Relaxed structures from a DFT study of these cases:
- a 2-atom Ni cluster on bare TiN(100)
- a single Ni adatom on bare TiN(100)
- a 3-atom Ni cluster on bare TiN(100)
- a 4-atom Ni cluster on bare TiN(100)
- a 5-atom Ni cluster on bare TiN(100)
- a 6-atom Ni cluster on bare TiN(100)

They can include metastable forms and reference structures, such as a clean host or a free molecule. Learned potentials proposed many of the starting structures, and made any amorphous part.

A slab (N52NiTi52, net moment 1 μB), relaxed in r2SCAN+rVV10 with the first 52 atoms held:
105
Lattice="10.77 0 0 0 10.77 0 0 0 24.9" pbc="T T F"
N 0 0 2
Ti 2.071 0.414 2
N 4.142 0.828 2
Ti 6.214 1.243 2
N 8.285 1.657 2
Ti 10.356 2.071 2
N 1.657 2.485 2
Ti 3.728 2.9 2
N 5.799 3.314 2
Ti 7.87 3.728 2
N 9.942 4.142 2
Ti 1.243 4.556 2
N 3.314 4.971 2
Ti 5.385 5.385 2
N 7.456 5.799 2
Ti 9.527 6.214 2
N 0.828 6.628 2
Ti 2.9 7.042 2
N 4.971 7.456 2
Ti 7.042 7.87 2
N 9.113 8.285 2
Ti 0.414 8.699 2
N 2.485 9.113 2
Ti 4.556 9.527 2
N 6.628 9.942 2
Ti 8.699 10.356 2
Ti 0 0 4.112
N 2.071 0.414 4.112
Ti 4.142 0.828 4.112
N 6.214 1.243 4.112
Ti 8.285 1.657 4.112
N 10.356 2.071 4.112
Ti 1.657 2.485 4.112
N 3.728 2.9 4.112
Ti 5.799 3.314 4.112
N 7.87 3.728 4.112
Ti 9.942 4.142 4.112
N 1.243 4.556 4.112
Ti 3.314 4.971 4.112
N 5.385 5.385 4.112
Ti 7.456 5.799 4.112
N 9.527 6.214 4.112
Ti 0.828 6.628 4.112
N 2.9 7.042 4.112
Ti 4.971 7.456 4.112
N 7.042 7.87 4.112
Ti 9.113 8.285 4.112
N 0.414 8.699 4.112
Ti 2.485 9.113 4.112
N 4.556 9.527 4.112
Ti 6.628 9.942 4.112
N 8.699 10.356 4.112
N 0 0 6.242
Ti 2.076 0.405 6.231
N 4.143 0.829 6.249
Ti 6.213 1.243 6.23
N 8.286 1.657 6.24
Ti 10.356 2.072 6.226
N 1.657 2.484 6.24
Ti 3.728 2.898 6.225
N 5.8 3.315 6.24
Ti 7.871 3.729 6.227
N 9.941 4.143 6.237
Ti 1.241 4.557 6.224
N 3.313 4.971 6.24
Ti 5.384 5.386 6.221
N 7.456 5.8 6.242
Ti 9.526 6.213 6.224
N 0.829 6.627 6.24
Ti 2.907 7.054 6.23
Ti 7.031 7.872 6.232
N 9.111 8.284 6.24
Ti 0.416 8.697 6.22
Ti 4.552 9.521 6.244
N 6.629 9.943 6.249
Ti 8.7 10.355 6.226
N 4.971 7.455 6.266
N 2.484 9.113 6.265
Ti 10.763 0.006 8.239
Ti 8.286 1.663 8.238
Ti 1.653 2.484 8.235
Ti 5.803 3.32 8.236
Ti 9.942 4.142 8.235
Ti 3.305 4.962 8.235
Ti 7.465 5.801 8.239
Ti 0.828 6.618 8.235
Ti 9.118 8.281 8.235
Ti 4.144 0.866 8.254
N 2.881 7.013 8.347
Ti 4.979 7.41 8.32
Ti 2.439 9.109 8.318
N 4.585 9.569 8.294
Ti 6.664 9.952 8.254
N 2.062 0.423 8.377
N 6.22 1.252 8.386
N 10.356 2.074 8.39
N 3.726 2.904 8.397
N 7.872 3.728 8.391
N 1.238 4.555 8.389
N 5.385 5.386 8.396
N 9.525 6.21 8.39
N 7.054 7.865 8.377
N 0.416 8.696 8.394
N 8.706 10.358 8.398
Ni 4.31 9.167 10.041

A slab (N52NiTi52, net moment 1 μB), relaxed in r2SCAN+rVV10 with the first 52 atoms held:
105
Lattice="10.77 0 0 0 10.77 0 0 0 24.9" pbc="T T F"
N 0 0 2
Ti 2.071 0.414 2
N 4.142 0.828 2
Ti 6.214 1.243 2
N 8.285 1.657 2
Ti 10.356 2.071 2
N 1.657 2.485 2
Ti 3.728 2.9 2
N 5.799 3.314 2
Ti 7.87 3.728 2
N 9.942 4.142 2
Ti 1.243 4.556 2
N 3.314 4.971 2
Ti 5.385 5.385 2
N 7.456 5.799 2
Ti 9.527 6.214 2
N 0.828 6.628 2
Ti 2.9 7.042 2
N 4.971 7.456 2
Ti 7.042 7.87 2
N 9.113 8.285 2
Ti 0.414 8.699 2
N 2.485 9.113 2
Ti 4.556 9.527 2
N 6.628 9.942 2
Ti 8.699 10.356 2
Ti 0 0 4.112
N 2.071 0.414 4.112
Ti 4.142 0.828 4.112
N 6.214 1.243 4.112
Ti 8.285 1.657 4.112
N 10.356 2.071 4.112
Ti 1.657 2.485 4.112
N 3.728 2.9 4.112
Ti 5.799 3.314 4.112
N 7.87 3.728 4.112
Ti 9.942 4.142 4.112
N 1.243 4.556 4.112
Ti 3.314 4.971 4.112
N 5.385 5.385 4.112
Ti 7.456 5.799 4.112
N 9.527 6.214 4.112
Ti 0.828 6.628 4.112
N 2.9 7.042 4.112
Ti 4.971 7.456 4.112
N 7.042 7.87 4.112
Ti 9.113 8.285 4.112
N 0.414 8.699 4.112
Ti 2.485 9.113 4.112
N 4.556 9.527 4.112
Ti 6.628 9.942 4.112
N 8.699 10.356 4.112
N -0.001 -0.001 6.24
Ti 2.07 0.411 6.219
N 4.142 0.828 6.241
Ti 6.215 1.242 6.225
N 8.285 1.657 6.237
Ti 10.355 2.073 6.224
N 1.656 2.487 6.24
Ti 3.728 2.899 6.225
N 5.8 3.313 6.24
Ti 7.872 3.727 6.226
N 9.942 4.143 6.241
Ti 1.244 4.567 6.232
N 3.315 4.969 6.248
Ti 5.383 5.386 6.23
N 7.457 5.799 6.24
Ti 9.529 6.214 6.221
Ti 2.893 7.047 6.24
Ti 7.039 7.871 6.224
N 9.114 8.286 6.24
Ti 0.428 8.692 6.229
Ti 4.546 9.521 6.231
N 6.626 9.941 6.239
Ti 8.699 10.359 6.223
N 0.827 6.628 6.265
N 4.971 7.456 6.25
N 2.485 9.115 6.266
Ti 10.76 0 8.235
Ti 4.148 0.836 8.238
Ti 8.284 1.657 8.235
Ti 1.653 2.48 8.235
Ti 5.805 3.314 8.237
Ti 9.944 4.135 8.239
Ti 7.463 5.796 8.236
Ti 9.104 8.293 8.234
Ti 6.626 9.945 8.235
Ti 3.323 4.934 8.255
Ti 0.785 6.621 8.316
N 2.938 7.011 8.29
Ti 5.007 7.454 8.259
N 0.387 8.717 8.349
Ti 2.481 9.159 8.322
N 2.069 0.413 8.394
N 6.216 1.242 8.39
N 10.353 2.073 8.39
N 3.731 2.893 8.397
N 7.87 3.726 8.39
N 1.238 4.544 8.378
N 5.394 5.378 8.386
N 9.528 6.214 8.395
N 7.046 7.873 8.396
N 4.566 9.538 8.375
N 8.698 10.36 8.388
Ni 2.571 7.301 10.042

A slab (N52NiTi52, net moment 0.6 μB), relaxed in RPBE with the first 52 atoms held:
105
Lattice="10.77 0 0 0 10.77 0 0 0 24.9" pbc="T T F"
N 0 0 2
Ti 2.071 0.414 2
N 4.142 0.828 2
Ti 6.214 1.243 2
N 8.285 1.657 2
Ti 10.356 2.071 2
N 1.657 2.485 2
Ti 3.728 2.9 2
N 5.799 3.314 2
Ti 7.87 3.728 2
N 9.942 4.142 2
Ti 1.243 4.556 2
N 3.314 4.971 2
Ti 5.385 5.385 2
N 7.456 5.799 2
Ti 9.527 6.214 2
N 0.828 6.628 2
Ti 2.9 7.042 2
N 4.971 7.456 2
Ti 7.042 7.87 2
N 9.113 8.285 2
Ti 0.414 8.699 2
N 2.485 9.113 2
Ti 4.556 9.527 2
N 6.628 9.942 2
Ti 8.699 10.356 2
Ti 0 0 4.112
N 2.071 0.414 4.112
Ti 4.142 0.828 4.112
N 6.214 1.243 4.112
Ti 8.285 1.657 4.112
N 10.356 2.071 4.112
Ti 1.657 2.485 4.112
N 3.728 2.9 4.112
Ti 5.799 3.314 4.112
N 7.87 3.728 4.112
Ti 9.942 4.142 4.112
N 1.243 4.556 4.112
Ti 3.314 4.971 4.112
N 5.385 5.385 4.112
Ti 7.456 5.799 4.112
N 9.527 6.214 4.112
Ti 0.828 6.628 4.112
N 2.9 7.042 4.112
Ti 4.971 7.456 4.112
N 7.042 7.87 4.112
Ti 9.113 8.285 4.112
N 0.414 8.699 4.112
Ti 2.485 9.113 4.112
N 4.556 9.527 4.112
Ti 6.628 9.942 4.112
N 8.699 10.356 4.112
Ti 2.07 0.411 6.263
N 4.142 0.829 6.28
Ti 6.215 1.243 6.27
N 8.284 1.657 6.275
Ti 10.354 2.072 6.269
N 1.656 2.487 6.277
Ti 3.728 2.903 6.273
N 5.8 3.314 6.278
Ti 7.871 3.726 6.271
N 9.942 4.143 6.28
Ti 1.243 4.566 6.278
N 3.314 4.972 6.288
Ti 5.382 5.387 6.276
N 7.456 5.799 6.277
Ti 9.529 6.214 6.264
N 0.828 6.628 6.31
Ti 2.894 7.046 6.28
N 4.969 7.455 6.29
Ti 7.038 7.871 6.272
N 9.113 8.285 6.278
Ti 0.425 8.693 6.277
N 2.485 9.114 6.311
Ti 4.548 9.522 6.276
N 6.625 9.941 6.277
Ti 8.698 10.358 6.268
N 0 10.769 6.278
Ti 10.76 0.001 8.302
Ti 4.149 0.837 8.306
Ti 8.284 1.657 8.301
Ti 1.653 2.48 8.3
Ti 5.806 3.313 8.303
Ti 9.942 4.134 8.306
Ti 3.322 4.937 8.326
Ti 7.463 5.795 8.302
Ti 5.005 7.454 8.329
Ti 9.104 8.293 8.302
Ti 6.627 9.947 8.301
Ti 0.785 6.619 8.383
N 2.932 7.016 8.41
N 0.389 8.715 8.439
Ti 2.481 9.159 8.388
N 2.069 0.414 8.484
N 6.216 1.243 8.479
N 10.353 2.073 8.479
N 3.731 2.892 8.487
N 7.87 3.726 8.479
N 1.236 4.543 8.465
N 5.395 5.378 8.473
N 9.527 6.213 8.486
N 7.047 7.873 8.485
N 4.567 9.539 8.463
N 8.698 10.36 8.478
Ni 2.621 7.262 10.194

A slab (N52Ni2Ti52, net moment 0.6 μB), relaxed in r2SCAN+rVV10 with the first 52 atoms held:
106
Lattice="10.77 0 0 0 10.77 0 0 0 24.9" pbc="T T F"
N 0 0 2
Ti 2.071 0.414 2
N 4.142 0.828 2
Ti 6.214 1.243 2
N 8.285 1.657 2
Ti 10.356 2.071 2
N 1.657 2.485 2
Ti 3.728 2.9 2
N 5.799 3.314 2
Ti 7.87 3.728 2
N 9.942 4.142 2
Ti 1.243 4.556 2
N 3.314 4.971 2
Ti 5.385 5.385 2
N 7.456 5.799 2
Ti 9.527 6.214 2
N 0.828 6.628 2
Ti 2.9 7.042 2
N 4.971 7.456 2
Ti 7.042 7.87 2
N 9.113 8.285 2
Ti 0.414 8.699 2
N 2.485 9.113 2
Ti 4.556 9.527 2
N 6.628 9.942 2
Ti 8.699 10.356 2
Ti 0 0 4.112
N 2.071 0.414 4.112
Ti 4.142 0.828 4.112
N 6.214 1.243 4.112
Ti 8.285 1.657 4.112
N 10.356 2.071 4.112
Ti 1.657 2.485 4.112
N 3.728 2.9 4.112
Ti 5.799 3.314 4.112
N 7.87 3.728 4.112
Ti 9.942 4.142 4.112
N 1.243 4.556 4.112
Ti 3.314 4.971 4.112
N 5.385 5.385 4.112
Ti 7.456 5.799 4.112
N 9.527 6.214 4.112
Ti 0.828 6.628 4.112
N 2.9 7.042 4.112
Ti 4.971 7.456 4.112
N 7.042 7.87 4.112
Ti 9.113 8.285 4.112
N 0.414 8.699 4.112
Ti 2.485 9.113 4.112
N 4.556 9.527 4.112
Ti 6.628 9.942 4.112
N 8.699 10.356 4.112
N -0.001 -0.001 6.239
Ti 2.071 0.414 6.215
N 4.143 0.829 6.238
Ti 6.217 1.24 6.221
N 8.284 1.657 6.236
Ti 10.354 2.072 6.223
Ti 3.724 2.903 6.219
N 5.801 3.313 6.238
Ti 7.87 3.725 6.218
Ti 5.38 5.39 6.219
N 7.456 5.799 6.238
Ti 9.533 6.208 6.219
Ti 7.043 7.873 6.218
N 9.112 8.286 6.238
Ti 0.418 8.696 6.22
Ti 4.559 9.527 6.223
N 6.628 9.942 6.235
Ti 8.696 10.359 6.221
N 1.655 2.484 6.251
N 9.941 4.14 6.252
Ti 1.25 4.568 6.258
N 3.32 4.968 6.274
N 0.823 6.631 6.274
Ti 2.892 7.03 6.259
N 4.972 7.458 6.252
N 2.487 9.114 6.251
Ti 4.152 0.836 8.234
Ti 8.284 1.648 8.234
Ti 5.821 3.304 8.234
Ti 7.456 5.799 8.232
Ti 9.091 8.295 8.234
Ti 6.629 9.95 8.234
Ti 10.76 10.763 8.234
Ti 1.645 2.438 8.261
Ti 9.902 4.118 8.263
N 1.206 4.501 8.296
Ti 3.39 4.917 8.34
Ti 0.752 6.682 8.34
N 2.937 7.098 8.296
Ti 5.01 7.48 8.263
Ti 2.497 9.161 8.261
N 2.071 0.414 8.403
N 6.216 1.24 8.389
N 10.344 2.057 8.38
N 3.742 2.893 8.378
N 7.866 3.723 8.397
N 5.397 5.377 8.377
N 9.516 6.222 8.377
N 7.047 7.876 8.397
N 0.4 8.706 8.378
N 4.568 9.541 8.38
N 8.697 10.359 8.389
Ni 1.433 4.852 10.044
Ni 2.708 6.746 10.044

A slab (N52Ni2Ti52), relaxed in RPBE with the first 52 atoms held:
106
Lattice="10.77 0 0 0 10.77 0 0 0 24.9" pbc="T T F"
N 0 0 2
Ti 2.071 0.414 2
N 4.142 0.828 2
Ti 6.214 1.243 2
N 8.285 1.657 2
Ti 10.356 2.071 2
N 1.657 2.485 2
Ti 3.728 2.9 2
N 5.799 3.314 2
Ti 7.87 3.728 2
N 9.942 4.142 2
Ti 1.243 4.556 2
N 3.314 4.971 2
Ti 5.385 5.385 2
N 7.456 5.799 2
Ti 9.527 6.214 2
N 0.828 6.628 2
Ti 2.9 7.042 2
N 4.971 7.456 2
Ti 7.042 7.87 2
N 9.113 8.285 2
Ti 0.414 8.699 2
N 2.485 9.113 2
Ti 4.556 9.527 2
N 6.628 9.942 2
Ti 8.699 10.356 2
Ti 0 0 4.112
N 2.071 0.414 4.112
Ti 4.142 0.828 4.112
N 6.214 1.243 4.112
Ti 8.285 1.657 4.112
N 10.356 2.071 4.112
Ti 1.657 2.485 4.112
N 3.728 2.9 4.112
Ti 5.799 3.314 4.112
N 7.87 3.728 4.112
Ti 9.942 4.142 4.112
N 1.243 4.556 4.112
Ti 3.314 4.971 4.112
N 5.385 5.385 4.112
Ti 7.456 5.799 4.112
N 9.527 6.214 4.112
Ti 0.828 6.628 4.112
N 2.9 7.042 4.112
Ti 4.971 7.456 4.112
N 7.042 7.87 4.112
Ti 9.113 8.285 4.112
N 0.414 8.699 4.112
Ti 2.485 9.113 4.112
N 4.556 9.527 4.112
Ti 6.628 9.942 4.112
N 8.699 10.356 4.112
Ti 2.071 0.414 6.26
N 4.143 0.83 6.275
Ti 6.216 1.241 6.267
N 8.284 1.656 6.273
Ti 10.353 2.07 6.269
N 1.655 2.485 6.29
Ti 3.724 2.903 6.265
N 5.8 3.313 6.277
Ti 7.87 3.725 6.263
N 9.941 4.14 6.29
Ti 1.249 4.567 6.307
N 3.318 4.969 6.326
Ti 5.379 5.39 6.265
N 7.456 5.799 6.273
Ti 9.533 6.209 6.265
N 0.825 6.63 6.326
Ti 2.893 7.031 6.307
N 4.971 7.458 6.29
Ti 7.043 7.874 6.263
N 9.112 8.285 6.277
Ti 0.418 8.695 6.265
N 2.487 9.113 6.29
Ti 4.559 9.528 6.269
N 6.628 9.943 6.273
Ti 8.696 10.358 6.267
N -0.001 10.768 6.275
Ti 4.152 0.836 8.299
Ti 8.283 1.648 8.301
Ti 1.645 2.439 8.327
Ti 5.82 3.304 8.301
Ti 9.903 4.117 8.329
Ti 7.456 5.799 8.296
Ti 5.009 7.481 8.329
Ti 9.092 8.294 8.301
Ti 2.498 9.159 8.327
Ti 6.63 9.95 8.301
Ti 10.76 10.762 8.299
N 1.205 4.5 8.385
Ti 3.384 4.921 8.426
Ti 0.758 6.677 8.426
N 2.938 7.099 8.385
N 2.071 0.414 8.49
N 6.215 1.24 8.478
N 10.344 2.057 8.469
N 3.741 2.893 8.468
N 7.865 3.723 8.485
N 5.396 5.378 8.466
N 9.516 6.221 8.466
N 7.048 7.875 8.485
N 0.402 8.706 8.468
N 4.568 9.541 8.469
N 8.697 10.358 8.478
Ni 1.42 4.832 10.179
Ni 2.721 6.766 10.179

A slab (N52Ni3Ti52), relaxed in r2SCAN+rVV10 with the first 52 atoms held:
107
Lattice="10.77 0 0 0 10.77 0 0 0 24.9" pbc="T T F"
N 0 0 2
Ti 2.071 0.414 2
N 4.142 0.828 2
Ti 6.214 1.243 2
N 8.285 1.657 2
Ti 10.356 2.071 2
N 1.657 2.485 2
Ti 3.728 2.9 2
N 5.799 3.314 2
Ti 7.87 3.728 2
N 9.942 4.142 2
Ti 1.243 4.556 2
N 3.314 4.971 2
Ti 5.385 5.385 2
N 7.456 5.799 2
Ti 9.527 6.214 2
N 0.828 6.628 2
Ti 2.9 7.042 2
N 4.971 7.456 2
Ti 7.042 7.87 2
N 9.113 8.285 2
Ti 0.414 8.699 2
N 2.485 9.113 2
Ti 4.556 9.527 2
N 6.628 9.942 2
Ti 8.699 10.356 2
Ti 0 0 4.112
N 2.071 0.414 4.112
Ti 4.142 0.828 4.112
N 6.214 1.243 4.112
Ti 8.285 1.657 4.112
N 10.356 2.071 4.112
Ti 1.657 2.485 4.112
N 3.728 2.9 4.112
Ti 5.799 3.314 4.112
N 7.87 3.728 4.112
Ti 9.942 4.142 4.112
N 1.243 4.556 4.112
Ti 3.314 4.971 4.112
N 5.385 5.385 4.112
Ti 7.456 5.799 4.112
N 9.527 6.214 4.112
Ti 0.828 6.628 4.112
N 2.9 7.042 4.112
Ti 4.971 7.456 4.112
N 7.042 7.87 4.112
Ti 9.113 8.285 4.112
N 0.414 8.699 4.112
Ti 2.485 9.113 4.112
N 4.556 9.527 4.112
Ti 6.628 9.942 4.112
N 8.699 10.356 4.112
N 0 0 6.235
Ti 2.066 0.417 6.217
N 4.142 0.828 6.235
Ti 6.217 1.24 6.209
N 8.286 1.656 6.235
Ti 10.356 2.068 6.218
N 1.656 2.485 6.235
Ti 3.729 2.901 6.211
N 5.8 3.311 6.249
Ti 7.87 3.726 6.213
N 9.944 4.141 6.238
Ti 1.249 4.56 6.22
Ti 9.521 6.217 6.218
Ti 0.413 8.7 6.219
N 2.481 9.115 6.248
Ti 4.555 9.524 6.21
N 6.63 9.944 6.249
Ti 8.702 10.357 6.223
N 3.312 4.966 6.27
Ti 5.382 5.4 6.266
N 7.461 5.795 6.27
N 0.828 6.629 6.252
Ti 2.911 7.033 6.25
N 4.969 7.464 6.271
Ti 7.035 7.86 6.251
N 9.111 8.286 6.252
Ti 10.763 0.01 8.234
Ti 4.136 0.831 8.227
Ti 8.296 1.665 8.231
Ti 1.645 2.465 8.232
Ti 9.964 4.129 8.233
Ti 5.806 3.273 8.259
Ti 3.273 4.883 8.321
N 5.4 5.306 8.281
Ti 7.528 5.729 8.32
Ti 0.799 6.632 8.258
N 2.846 7.079 8.322
N 7.077 7.926 8.323
Ti 9.133 8.305 8.26
Ti 2.451 9.155 8.257
N 4.55 9.555 8.348
Ti 6.642 9.994 8.257
N 2.067 0.423 8.392
N 6.216 1.242 8.394
N 10.356 2.068 8.387
N 3.718 2.887 8.378
N 7.885 3.717 8.38
N 1.237 4.544 8.385
N 9.534 6.206 8.388
Ti 4.952 7.553 8.36
N 0.407 8.712 8.388
N 8.707 10.368 8.382
Ni 5.324 5.693 10.034
Ni 3.329 6.852 10.054
Ni 6.719 7.53 10.055

A slab (N52Ni3Ti52, net moment 1.7 μB), relaxed in r2SCAN+rVV10 with the first 52 atoms held:
107
Lattice="10.77 0 0 0 10.77 0 0 0 24.9" pbc="T T F"
N 0 0 2
Ti 2.071 0.414 2
N 4.142 0.828 2
Ti 6.214 1.243 2
N 8.285 1.657 2
Ti 10.356 2.071 2
N 1.657 2.485 2
Ti 3.728 2.9 2
N 5.799 3.314 2
Ti 7.87 3.728 2
N 9.942 4.142 2
Ti 1.243 4.556 2
N 3.314 4.971 2
Ti 5.385 5.385 2
N 7.456 5.799 2
Ti 9.527 6.214 2
N 0.828 6.628 2
Ti 2.9 7.042 2
N 4.971 7.456 2
Ti 7.042 7.87 2
N 9.113 8.285 2
Ti 0.414 8.699 2
N 2.485 9.113 2
Ti 4.556 9.527 2
N 6.628 9.942 2
Ti 8.699 10.356 2
Ti 0 0 4.112
N 2.071 0.414 4.112
Ti 4.142 0.828 4.112
N 6.214 1.243 4.112
Ti 8.285 1.657 4.112
N 10.356 2.071 4.112
Ti 1.657 2.485 4.112
N 3.728 2.9 4.112
Ti 5.799 3.314 4.112
N 7.87 3.728 4.112
Ti 9.942 4.142 4.112
N 1.243 4.556 4.112
Ti 3.314 4.971 4.112
N 5.385 5.385 4.112
Ti 7.456 5.799 4.112
N 9.527 6.214 4.112
Ti 0.828 6.628 4.112
N 2.9 7.042 4.112
Ti 4.971 7.456 4.112
N 7.042 7.87 4.112
Ti 9.113 8.285 4.112
N 0.414 8.699 4.112
Ti 2.485 9.113 4.112
N 4.556 9.527 4.112
Ti 6.628 9.942 4.112
N 8.699 10.356 4.112
N -0.001 0 6.249
Ti 2.067 0.417 6.214
N 4.146 0.827 6.238
Ti 6.218 1.239 6.218
N 8.286 1.657 6.248
Ti 3.726 2.902 6.206
N 5.802 3.313 6.236
Ti 7.875 3.723 6.216
Ti 1.243 4.557 6.242
Ti 5.38 5.39 6.216
N 7.453 5.801 6.236
Ti 9.53 6.211 6.206
N 4.97 7.456 6.247
Ti 7.038 7.875 6.218
N 9.11 8.287 6.238
Ti 0.419 8.696 6.214
N 2.486 9.113 6.248
Ti 4.558 9.523 6.223
N 6.628 9.942 6.236
Ti 8.698 10.36 6.223
Ti 10.36 2.081 6.263
N 1.661 2.481 6.267
N 9.936 4.143 6.267
N 3.32 4.97 6.267
N 0.825 6.633 6.267
Ti 2.895 7.032 6.263
Ti 4.162 0.826 8.233
Ti 5.812 3.31 8.23
N 1.243 4.556 8.236
Ti 7.443 5.804 8.23
Ti 9.093 8.288 8.233
Ti 6.628 9.942 8.235
Ti 8.254 1.64 8.253
N 10.317 2.014 8.348
Ti 1.719 2.444 8.326
Ti 9.88 4.189 8.328
Ti 3.375 4.924 8.328
Ti 0.766 6.669 8.326
N 2.939 7.099 8.348
Ti 5.001 7.473 8.253
Ti 2.498 9.149 8.25
Ti 10.758 10.734 8.25
N 2.083 0.412 8.385
N 6.212 1.237 8.394
N 3.743 2.891 8.376
N 7.86 3.733 8.378
N 5.396 5.38 8.378
N 9.512 6.222 8.376
N 7.044 7.876 8.394
N 0.403 8.701 8.385
N 4.565 9.535 8.386
N 8.69 10.348 8.386
Ni 10.695 2.593 10.049
Ni 2.559 6.522 10.049
Ni 1.242 4.557 10.076

A slab (N52Ni3Ti52, net moment 0.7 μB), relaxed in r2SCAN+rVV10 with the first 52 atoms held:
107
Lattice="10.77 0 0 0 10.77 0 0 0 24.9" pbc="T T F"
N 0 0 2
Ti 2.071 0.414 2
N 4.142 0.828 2
Ti 6.214 1.243 2
N 8.285 1.657 2
Ti 10.356 2.071 2
N 1.657 2.485 2
Ti 3.728 2.9 2
N 5.799 3.314 2
Ti 7.87 3.728 2
N 9.942 4.142 2
Ti 1.243 4.556 2
N 3.314 4.971 2
Ti 5.385 5.385 2
N 7.456 5.799 2
Ti 9.527 6.214 2
N 0.828 6.628 2
Ti 2.9 7.042 2
N 4.971 7.456 2
Ti 7.042 7.87 2
N 9.113 8.285 2
Ti 0.414 8.699 2
N 2.485 9.113 2
Ti 4.556 9.527 2
N 6.628 9.942 2
Ti 8.699 10.356 2
Ti 0 0 4.112
N 2.071 0.414 4.112
Ti 4.142 0.828 4.112
N 6.214 1.243 4.112
Ti 8.285 1.657 4.112
N 10.356 2.071 4.112
Ti 1.657 2.485 4.112
N 3.728 2.9 4.112
Ti 5.799 3.314 4.112
N 7.87 3.728 4.112
Ti 9.942 4.142 4.112
N 1.243 4.556 4.112
Ti 3.314 4.971 4.112
N 5.385 5.385 4.112
Ti 7.456 5.799 4.112
N 9.527 6.214 4.112
Ti 0.828 6.628 4.112
N 2.9 7.042 4.112
Ti 4.971 7.456 4.112
N 7.042 7.87 4.112
Ti 9.113 8.285 4.112
N 0.414 8.699 4.112
Ti 2.485 9.113 4.112
N 4.556 9.527 4.112
Ti 6.628 9.942 4.112
N 8.699 10.356 4.112
Ti 6.212 1.243 6.212
Ti 3.728 2.895 6.218
N 5.8 3.315 6.239
Ti 7.875 3.729 6.226
Ti 1.236 4.554 6.217
N 3.316 4.973 6.235
Ti 5.39 5.389 6.22
N 7.457 5.799 6.236
Ti 9.524 6.214 6.217
N 0.829 6.627 6.237
Ti 2.904 7.042 6.216
N 4.971 7.457 6.236
Ti 7.039 7.866 6.221
N 9.111 8.283 6.236
Ti 0.419 8.7 6.217
Ti 4.553 9.528 6.226
N 6.626 9.941 6.239
Ti 8.697 10.358 6.219
Ti 2.062 0.422 6.253
N 4.143 0.828 6.257
N 8.283 1.657 6.254
Ti 10.366 2.066 6.253
N 1.661 2.493 6.271
N 9.941 4.144 6.257
N 2.486 9.112 6.255
N 10.765 10.763 6.267
Ti 5.796 3.324 8.234
Ti 3.327 4.994 8.229
Ti 7.45 5.798 8.236
Ti 0.829 6.628 8.232
Ti 4.978 7.457 8.235
Ti 9.102 8.264 8.232
Ti 6.631 9.932 8.235
N 2.109 0.376 8.276
Ti 4.184 0.825 8.277
Ti 8.241 1.659 8.266
N 10.306 2.092 8.276
Ti 1.714 2.568 8.336
Ti 9.927 4.178 8.279
Ti 2.5 9.075 8.267
Ti 10.716 10.693 8.316
N 6.212 1.243 8.4
N 3.737 2.92 8.368
N 7.86 3.737 8.382
N 1.256 4.572 8.366
N 5.39 5.388 8.388
N 9.524 6.214 8.396
N 2.905 7.041 8.395
N 7.039 7.868 8.389
N 0.405 8.688 8.376
N 4.567 9.518 8.382
N 8.692 10.341 8.377
Ni 1.835 0.651 10.032
Ni 10.667 1.946 10.032
Ni 1.095 1.639 11.887

A slab (N52Ni3Ti52), relaxed in RPBE with the first 52 atoms held:
107
Lattice="10.77 0 0 0 10.77 0 0 0 24.9" pbc="T T F"
N 0 0 2
Ti 2.071 0.414 2
N 4.142 0.828 2
Ti 6.214 1.243 2
N 8.285 1.657 2
Ti 10.356 2.071 2
N 1.657 2.485 2
Ti 3.728 2.9 2
N 5.799 3.314 2
Ti 7.87 3.728 2
N 9.942 4.142 2
Ti 1.243 4.556 2
N 3.314 4.971 2
Ti 5.385 5.385 2
N 7.456 5.799 2
Ti 9.527 6.214 2
N 0.828 6.628 2
Ti 2.9 7.042 2
N 4.971 7.456 2
Ti 7.042 7.87 2
N 9.113 8.285 2
Ti 0.414 8.699 2
N 2.485 9.113 2
Ti 4.556 9.527 2
N 6.628 9.942 2
Ti 8.699 10.356 2
Ti 0 0 4.112
N 2.071 0.414 4.112
Ti 4.142 0.828 4.112
N 6.214 1.243 4.112
Ti 8.285 1.657 4.112
N 10.356 2.071 4.112
Ti 1.657 2.485 4.112
N 3.728 2.9 4.112
Ti 5.799 3.314 4.112
N 7.87 3.728 4.112
Ti 9.942 4.142 4.112
N 1.243 4.556 4.112
Ti 3.314 4.971 4.112
N 5.385 5.385 4.112
Ti 7.456 5.799 4.112
N 9.527 6.214 4.112
Ti 0.828 6.628 4.112
N 2.9 7.042 4.112
Ti 4.971 7.456 4.112
N 7.042 7.87 4.112
Ti 9.113 8.285 4.112
N 0.414 8.699 4.112
Ti 2.485 9.113 4.112
N 4.556 9.527 4.112
Ti 6.628 9.942 4.112
N 8.699 10.356 4.112
N -0.001 0 6.273
Ti 2.066 0.416 6.262
N 4.142 0.828 6.272
Ti 6.217 1.24 6.253
N 8.286 1.657 6.272
Ti 10.356 2.069 6.262
N 1.656 2.485 6.272
Ti 3.729 2.902 6.256
N 5.8 3.313 6.289
Ti 7.87 3.727 6.257
N 9.944 4.142 6.274
Ti 1.248 4.56 6.264
N 3.313 4.968 6.314
Ti 5.382 5.398 6.31
N 7.459 5.796 6.314
Ti 9.521 6.216 6.263
N 0.83 6.63 6.29
Ti 2.911 7.035 6.293
N 4.97 7.462 6.318
Ti 7.035 7.861 6.294
N 9.11 8.285 6.291
Ti 0.413 8.701 6.264
N 2.482 9.113 6.287
Ti 4.556 9.522 6.255
N 6.63 9.942 6.287
Ti 8.702 10.356 6.268
Ti 10.764 0.01 8.299
Ti 4.137 0.833 8.292
Ti 8.295 1.664 8.297
Ti 1.646 2.467 8.298
Ti 5.806 3.272 8.327
Ti 9.961 4.13 8.299
Ti 0.8 6.631 8.324
Ti 9.135 8.304 8.326
Ti 2.454 9.154 8.323
Ti 6.64 9.993 8.322
Ti 3.272 4.891 8.391
N 5.399 5.317 8.368
Ti 7.525 5.737 8.389
N 2.85 7.075 8.423
Ti 4.955 7.538 8.442
N 7.075 7.919 8.425
N 4.551 9.554 8.429
N 2.068 0.423 8.482
N 6.216 1.241 8.486
N 10.355 2.069 8.475
N 3.718 2.887 8.466
N 7.885 3.716 8.468
N 1.234 4.545 8.472
N 9.535 6.207 8.477
N 0.409 8.712 8.474
N 8.708 10.368 8.467
Ni 5.334 5.641 10.173
Ni 3.317 6.871 10.206
Ni 6.723 7.553 10.208
